Relaxed crystal structures

ZrFeH3 (Cmcm), relaxed in PBEsol:
{"group": "Cmcm", "cell": {"a": 3.478, "b": 10.259, "c": 4.31}, "sites": [["Zr", "4c", 0, 0.1279, 0.25], ["Fe", "4c", 0, 0.4209, 0.25], ["H", "4c", 0, 0.9191, 0.25], ["H", "8f", 0, 0.3104, 0.5051]]}

NaFeH3 (Pm-3m), relaxed in PBEsol:
{"group": "Pm-3m", "cell": {"a": 3.391}, "sites": [["Na", "1a", 0, 0, 0], ["Fe", "1b", 0.5, 0.5, 0.5], ["H", "3c", 0, 0.5, 0.5]]}

TiCoH3 (Cmcm), relaxed in PBEsol:
{"group": "Cmcm", "cell": {"a": 3.348, "b": 9.682, "c": 4.057}, "sites": [["Ti", "4c", 0, 0.1333, 0.25], ["Co", "4c", 0, 0.4263, 0.25], ["H", "4c", 0, 0.9251, 0.25], ["H", "8f", 0, 0.309, 0.518]]}
